Relaxed surfaces of Cu8OsSi3Se12 (P1)

Miller indices refer to the conventional cell with roughly a = 6.7 Å, b = 11.7 Å, c = 6.7 Å, alpha = 90.0°, beta = 108.4°, gamma = 90.0°. A slab's termination, or an adsorbate's site, needn't be the most stable one. Unless it was free, the lattice is the bulk crystal's, which may come from another functional.

A (011) slab (16 Cu, 2 Os, 24 Se and 6 Si atoms), relaxed in r2SCAN with the first 19 atoms held:
48
Lattice="6.6706 0 0 2.1307 13.326 0 0 0 25.4757" pbc="T T F"
Se 4.519 9.261 10.832
Se 3.444 2.523 10.883
Cu 4.536 4.649 11.054
Cu 5.607 11.388 11.061
Se 7.882 10.889 11.725
Se 6.8 4.359 11.799
Cu 2.272 13.059 11.962
Si 1.262 6.292 12.108
Se 3.427 5.982 12.694
Se 4.511 12.653 12.781
Cu 4.446 8.114 12.93
Si 3.496 1.41 13.002
Se 5.673 1.08 13.598
Se 6.749 7.608 13.703
Cu 7.924 9.744 13.835
Cu 6.789 3.183 13.882
Se 2.375 2.681 14.523
Se 3.477 9.471 14.598
Cu 3.397 4.814 14.792
Se 4.334 2.091 6.897
Se 0.968 3.863 7.687
Se 2.294 10.349 8.093
Si 5.456 3.523 8.252
Cu 7.552 12.093 8.585
Se 4.416 5.565 8.721
Cu 2.081 5.464 8.938
Cu 3.21 12.372 8.967
Se 5.454 12.705 8.985
Os 4.751 1.431 9.202
Cu 5.441 7.31 9.882
Se 0.23 0.992 9.955
Cu 1.29 3.198 9.996
Se 7.837 7.416 10.054
Si 2.329 9.564 10.225
Os 4.606 11.542 14.884
Se 6.895 11.314 15.441
Se 5.712 4.421 15.584
Si 6.978 6.426 15.864
Cu 5.944 0.368 15.954
Cu 3.838 7.863 16.246
Cu 5.653 9.566 16.262
Se 3.493 12.718 16.547
Se 2.394 6.052 16.566
Cu 2.042 1.696 16.693
Si 6.273 2.618 17.099
Se 5.877 7.611 17.448
Se 4.478 1.379 17.526
Se 1.21 3.008 18.489

A (011) slab (16 Cu, 2 Os, 24 Se and 6 Si atoms), relaxed in r2SCAN with the first 19 atoms held:
48
Lattice="6.6706 0 0 2.1307 13.326 0 0 0 25.4757" pbc="T T F"
Se 4.519 9.261 10.832
Se 3.444 2.523 10.883
Cu 4.536 4.649 11.054
Cu 5.607 11.388 11.061
Se 7.882 10.889 11.725
Se 6.8 4.359 11.799
Cu 2.272 13.059 11.962
Si 1.262 6.292 12.108
Se 3.427 5.982 12.694
Se 4.511 12.653 12.781
Cu 4.446 8.114 12.93
Si 3.496 1.41 13.002
Se 5.673 1.08 13.598
Se 6.749 7.608 13.703
Cu 7.924 9.744 13.835
Cu 6.789 3.183 13.882
Se 2.375 2.681 14.523
Se 3.477 9.471 14.598
Cu 3.397 4.814 14.792
Se 4.318 2.081 6.89
Se 0.961 3.852 7.69
Se 2.272 10.322 8.086
Si 5.446 3.507 8.243
Cu 7.436 11.977 8.588
Se 4.41 5.553 8.723
Cu 2.074 5.455 8.939
Cu 3.117 12.369 8.938
Se 5.385 12.724 9.013
Os 4.728 1.425 9.197
Cu 5.434 7.301 9.885
Se 0.207 1.004 9.956
Cu 1.292 3.193 9.996
Se 7.833 7.411 10.057
Si 2.326 9.558 10.225
Os 4.602 11.544 14.886
Se 6.893 11.309 15.442
Se 5.712 4.42 15.585
Cu 5.935 0.357 15.947
Si 6.977 6.427 15.864
Cu 3.832 7.86 16.245
Cu 5.643 9.564 16.26
Se 3.492 12.722 16.546
Se 2.392 6.048 16.569
Cu 2.061 1.697 16.692
Si 6.274 2.619 17.097
Se 5.873 7.61 17.448
Se 4.483 1.376 17.529
Se 1.212 2.996 18.489

A (011) slab (16 Cu, 2 Os, 24 Se and 6 Si atoms), relaxed in r2SCAN with the first 19 atoms held:
48
Lattice="6.6706 0 0 2.1307 13.326 0 0 0 25.4041" pbc="T T F"
Se 5.673 1.08 10.763
Se 6.749 7.608 10.869
Cu 6.789 3.183 11.047
Cu 7.924 9.744 11
Se 2.375 2.681 11.688
Se 3.477 9.471 11.764
Cu 3.397 4.814 11.957
Os 4.61 11.506 12.051
Se 6.843 11.11 12.623
Se 5.684 4.473 12.781
Cu 7.825 13.262 12.886
Si 6.854 6.527 13.035
Se 2.359 6.22 13.589
Se 3.415 12.807 13.64
Cu 2.377 1.608 13.81
Cu 3.447 8.347 13.818
Se 5.722 7.848 14.481
Se 4.641 1.318 14.555
Cu 6.784 10.018 14.719
Se 7.844 7.631 7.449
Se 4.513 9.321 7.711
Se 3.622 2.049 7.962
Cu 1.752 3.222 8.375
Si 2.443 9.196 8.572
Cu 4.166 4.177 8.743
Se 7.885 11.084 8.824
Se 6.601 4.429 8.91
Si 1.186 6.291 9.27
Cu 5.593 10.646 9.346
Se 3.37 6.013 9.9
Cu 4.254 8.276 9.874
Se 4.486 12.653 9.929
Si 3.511 1.385 10.162
Cu 2.245 12.277 10.634
Si 5.721 3.346 14.915
Se 1.286 3.084 15.392
Se 2.348 9.694 15.402
Si 3.613 11.714 15.821
Cu 2.462 5.197 15.886
Cu 7.282 13.095 16.214
Os 2.984 7.705 16.52
Se 5.723 11.284 16.45
Cu 0.775 1.213 16.55
Se 4.685 4.464 16.554
Cu 5.541 6.745 16.673
Se 1.174 6.538 17.38
Se 2.464 12.597 17.585
Se 4.479 8.298 18.1

A (1-10) slab (16 Cu, 2 Os, 24 Se and 6 Si atoms), relaxed in r2SCAN with the first 18 atoms held:
48
Lattice="6.7211 0 0 2.1365 13.2887 0 0 0 25.5292" pbc="T T F"
Cu 4.429 4.011 10.897
Cu 5.464 10.65 10.891
Se 5.502 6.143 11.119
Se 6.586 12.756 11.151
Cu 1.058 5.758 11.815
Cu 2.152 12.429 11.769
Se 1.111 1.223 12.089
Se 2.128 7.853 12.174
Cu 3.394 0.893 12.755
Cu 4.386 7.484 12.774
Se 4.464 2.996 13.071
Se 5.511 9.613 13.079
Cu 6.714 2.571 13.711
Cu 7.771 9.226 13.793
Se 1.165 4.646 13.968
Se 2.284 11.324 13.986
Si 3.414 4.228 14.672
Si 4.541 10.833 14.719
Se 6.436 6.319 7.293
Se 7.465 12.655 7.361
Cu 5.903 4.32 8.141
Se 2.247 1.044 8.397
Se 3.266 7.694 8.41
Cu 2.734 12.582 8.595
Cu 1.61 5.982 8.678
Si 4.46 0.388 9.07
Si 5.494 7.32 9.132
Se 6.632 9.363 9.272
Se 5.626 2.517 9.452
Si 1.181 2.251 10.086
Os 2.117 8.902 10.086
Se 2.16 4.305 10.225
Se 3.224 10.973 10.209
Se 5.73 12.865 14.773
Se 4.617 6.261 14.851
Cu 2.321 1.19 15.818
Se 6.734 1.32 15.809
Os 6.804 5.818 15.762
Se 7.824 7.919 15.825
Si 7.915 12.504 15.772
Cu 3.403 7.954 15.868
Se 3.394 3.092 16.677
Cu 6.744 9.783 16.704
Se 4.39 9.883 16.741
Cu 5.857 3.236 16.855
Cu 1.557 4.243 17.36
Se 7.879 11.551 17.714
Se 6.342 5.186 18.03

A (-133) slab (48 Cu, 6 Os, 72 Se and 18 Si atoms), relaxed in r2SCAN with the first 48 atoms held:
144
Lattice="13.4953 0 0 0.1844 18.952 0 0 0 24.2759" pbc="T T F"
Se 8.739 0.663 11.136
Cu 2.049 3.036 11.102
Se 13.234 3.78 11.084
Cu 6.545 6.193 11.126
Cu 13.368 6.198 11.135
Se 11.096 6.971 11.135
Cu 4.365 9.377 11.142
Se 2.085 10.057 11.077
Se 6.55 13.277 11.092
Cu 13.348 15.604 11.091
Se 4.437 16.49 11.116
Se 2.002 0.621 11.214
Si 8.703 2.925 11.221
Se 6.616 3.794 11.165
Se 4.272 6.953 11.183
Os 2.123 12.392 11.199
Cu 8.818 12.554 11.151
Se 13.429 13.239 11.16
Cu 6.69 15.671 11.161
Se 11.053 16.429 11.208
Si 4.419 18.769 11.197
Cu 11.19 18.906 11.164
Si 11.056 9.233 11.253
Se 8.843 10.103 11.256
Se 5.313 0.618 13.035
Cu 12.111 2.945 13.034
Cu 0.996 9.33 13.046
Se 12.181 10.074 13.027
Se 1.031 16.351 13.02
Se 12.192 0.581 13.103
Cu 5.452 3.012 13.104
Se 3.2 3.831 13.059
Si 3.182 6.111 13.14
Cu 9.952 6.248 13.107
Se 7.686 6.957 13.079
Se 5.563 10.087 13.108
Cu 5.491 12.487 13.069
Cu 12.315 12.492 13.079
Se 3.219 13.247 13.126
Se 10.043 13.265 13.078
Cu 3.311 15.671 13.086
Os 1.07 18.686 13.143
Cu 7.765 18.848 13.094
Se 9.815 3.771 13.151
Se 0.949 6.915 13.157
Si 7.65 9.219 13.164
Si 10.003 15.527 13.196
Se 7.79 16.396 13.199
Se 1.739 10.056 6.742
Se 8.604 0.694 6.761
Se 8.86 10.189 6.894
Se 2.174 0.894 6.964
Se 6.418 4.007 7.045
Se 11.089 7.095 6.964
Se 4.208 7.254 6.996
Se 4.509 16.534 6.95
Se 13.598 13.376 7.083
Se 6.343 13.213 7.25
Se 13.017 3.826 7.374
Se 11.19 16.433 7.579
Cu 3.774 9.564 7.71
Cu 10.664 18.942 7.836
Cu 8.216 2.694 7.918
Cu 8.411 12.264 7.87
Si 10.331 8.927 7.998
Cu 6.288 15.428 8.032
Si 5.745 5.895 8.141
Cu 12.949 6.126 8.075
Cu 1.876 11.92 8.073
Os 3.741 18.399 8.063
Cu 1.536 2.825 8.179
Si 13.055 15.17 8.318
Cu 7.958 0.194 8.918
Cu 1.363 9.411 8.924
Cu 7.94 9.368 8.947
Cu 1.11 0.106 8.965
Os 3.536 6.151 9.046
Cu 9.933 6.655 9.009
Cu 3.502 15.822 8.996
Cu 5.636 2.962 9.061
Se 7.543 6.985 9.144
Cu 12.337 12.977 9.062
Se 5.287 0.548 9.227
Se 12.245 0.689 9.213
Si 12.111 2.991 9.245
Se 5.546 10.161 9.172
Si 5.519 12.462 9.21
Se 9.978 13.356 9.225
Se 1.116 16.52 9.197
Se 3.358 3.823 9.255
Se 1.198 7.028 9.317
Se 11.907 10.093 9.282
Se 3.289 13.339 9.306
Si 9.869 15.633 9.281
Se 7.851 16.648 9.276
Se 9.86 3.834 9.368
Se 2.278 0.838 14.869
Se 8.802 0.584 15.012
Se 13.275 3.836 14.975
Se 4.171 6.834 15.045
Se 11.17 7.025 15.047
Se 2.332 10.072 14.957
Se 13.462 13.179 15.034
Se 6.76 13.283 14.985
Cu 13.51 15.571 15.049
Se 11.182 16.342 14.951
Se 4.64 16.547 14.983
Si 8.722 2.845 15.122
Cu 2.058 3.239 15.116
Se 6.514 3.708 15.145
Cu 11.145 9.448 15.143
Se 8.671 10.026 15.085
Si 2.216 12.36 15.148
Cu 11.25 18.804 15.103
Os 13.385 6.176 15.172
Cu 6.568 6.691 15.197
Cu 4.738 9.271 15.231
Cu 9.132 12.716 15.25
Si 6.699 15.566 15.184
Cu 4.628 0.095 15.304
Si 0.708 18.47 15.573
Os 11.623 11.981 15.929
Cu 2.945 15.378 16.093
Cu 11.734 2.584 16.192
Cu 2.495 5.52 16.228
Cu 0.712 8.846 16.165
Si 4.993 2.318 16.284
Cu 9.5 5.986 16.275
Si 6.983 8.857 16.269
Cu 5.217 12.179 16.349
Cu 9.716 15.099 16.351
Cu 7.478 18.504 16.447
Se 12.468 0.513 16.92
Se 9.783 3.702 16.882
Se 1.142 16.639 16.855
Se 12.391 10.099 17.031
Se 3.175 13.196 16.974
Se 7.745 16.228 17.052
Se 3.298 3.48 17.173
Se 0.772 6.765 17.26
Se 7.639 6.978 17.313
Se 5.491 10.086 17.376
Se 10.169 13.049 17.373
Se 5.496 0.538 17.517

A (13-3) slab (48 Cu, 6 Os, 72 Se and 18 Si atoms), relaxed in r2SCAN with the first 48 atoms held:
144
Lattice="13.502 0 0 -0.1058 18.9526 0 0 0 24.2718" pbc="T T F"
Se 3.084 0.681 11.102
Cu 9.824 3.087 11.112
Se 5.232 3.807 11.145
Se 12.119 3.822 11.074
Cu 5.319 6.226 11.076
Cu 12.024 6.221 11.136
Se 0.776 7.008 11.142
Cu 7.502 9.381 11.095
Se 9.764 10.2 11.095
Cu 3.031 12.617 11.136
Se 5.297 13.267 11.094
Cu 5.172 15.631 11.149
Cu 12.028 15.699 11.108
Se 7.424 16.402 11.111
Se 9.838 0.663 11.191
Si 3.142 2.943 11.215
Se 7.6 6.967 11.172
Si 0.808 9.27 11.235
Si 9.801 12.48 11.171
Se 11.923 13.303 11.174
Se 0.833 16.448 11.193
Os 7.525 18.738 11.159
Cu 0.704 18.899 11.181
Se 3.026 10.138 11.255
Se 6.484 0.604 13.037
Se 4.165 6.971 13.044
Se 13.2 10.112 13.017
Cu 6.4 12.515 13.018
Cu 8.583 15.67 13.037
Se 10.845 16.489 13.038
Se 13.11 0.64 13.116
Cu 6.359 2.967 13.092
Cu 13.215 3.036 13.051
Se 8.611 3.739 13.053
Se 2.02 3.785 13.135
Os 8.712 6.074 13.101
Cu 1.891 6.236 13.124
Se 10.919 6.952 13.134
Cu 10.906 9.377 13.054
Se 6.313 10.096 13.087
Cu 13.105 12.51 13.079
Se 1.857 13.297 13.084
Se 8.681 13.256 13.115
Si 10.882 18.769 13.113
Cu 4.112 18.906 13.078
Si 4.223 9.233 13.157
Si 1.889 15.559 13.177
Se 4.107 16.428 13.197
Se 3.541 0.717 6.651
Se 9.87 9.979 6.654
Se 0.725 7.136 6.947
Se 2.963 10.236 6.955
Se 11.787 13.371 7.01
Se 5.441 13.34 7.147
Se 5.215 3.973 7.151
Se 7.487 7.134 7.2
Se 9.497 0.617 7.328
Se 12.39 3.816 7.305
Se 7.372 16.741 7.38
Se 0.655 16.403 7.595
Cu 7.884 9.54 7.719
Cu 1.6 0.563 7.773
Cu 3.261 2.66 7.835
Cu 9.991 11.963 7.797
Cu 10.45 2.642 8.001
Cu 12.348 6.113 8.005
Si 1.479 8.954 8.024
Cu 3.677 12.177 8.146
Si 12.305 15.182 8.225
Os 5.986 5.759 8.424
Cu 5.902 15.229 8.475
Si 7.851 18.558 8.688
Cu 3.914 0.104 8.883
Cu 10.271 9.494 8.877
Cu 11.012 0.062 9.047
Cu 6.42 3.228 9.045
Cu 1.803 6.657 9.014
Cu 3.852 9.424 9.021
Cu 12.97 12.983 9.042
Se 8.716 3.85 9.109
Si 8.475 6.144 9.085
Os 6.323 12.47 9.119
Cu 8.556 15.595 9.113
Se 13.288 0.743 9.178
Si 13.211 3.036 9.23
Se 4.182 7.047 9.157
Se 6.202 10.111 9.206
Se 1.84 13.334 9.196
Se 10.807 16.526 9.19
Se 3.999 16.579 9.213
Se 10.657 7.094 9.274
Se 13.394 10.115 9.3
Se 8.603 13.215 9.285
Si 1.984 15.6 9.288
Se 6.185 0.871 9.398
Se 1.965 3.914 9.386
Se 9.712 0.654 14.901
Se 12.023 3.873 14.944
Se 9.542 10.112 14.949
Se 2.922 0.584 15.015
Se 7.576 6.92 14.969
Se 0.647 7.089 15.027
Se 3.162 10.044 15.05
Se 5.267 13.299 14.967
Se 0.817 16.325 14.999
Se 7.315 16.548 14.972
Si 3.074 2.859 15.118
Cu 9.761 3.113 15.059
Se 5.276 3.696 15.133
Si 12.038 6.161 15.133
Cu 2.973 12.62 15.137
Se 11.947 13.198 15.058
Cu 11.97 15.749 15.119
Cu 5.226 6.723 15.205
Cu 7.158 9.326 15.219
Cu 0.412 9.573 15.237
Os 9.682 12.463 15.179
Si 5.24 15.577 15.171
Cu 0.508 18.812 15.185
Cu 7.161 0.074 15.283
Os 11.483 18.32 15.666
Cu 9.096 5.437 15.948
Cu 8.995 15.232 16.015
Si 6.803 2.23 16.196
Cu 6.945 12.155 16.217
Cu 0.08 2.728 16.264
Cu 2.304 6.011 16.276
Si 4.872 8.904 16.257
Cu 11.061 9.018 16.303
Si -0.013 11.858 16.262
Cu 2.277 14.972 16.321
Cu 4.373 18.508 16.41
Se 2.098 3.728 16.923
Se 10.894 6.738 16.961
Se 4.184 16.206 17.028
Se 10.692 16.568 16.981
Se 12.9 0.669 17.085
Se 8.462 3.45 17.082
Se 1.759 12.867 17.185
Se 8.791 13.208 17.191
Se 4.149 7.046 17.306
Se 12.929 9.998 17.352
Se 6.374 10.141 17.353
Se 6.27 0.525 17.528
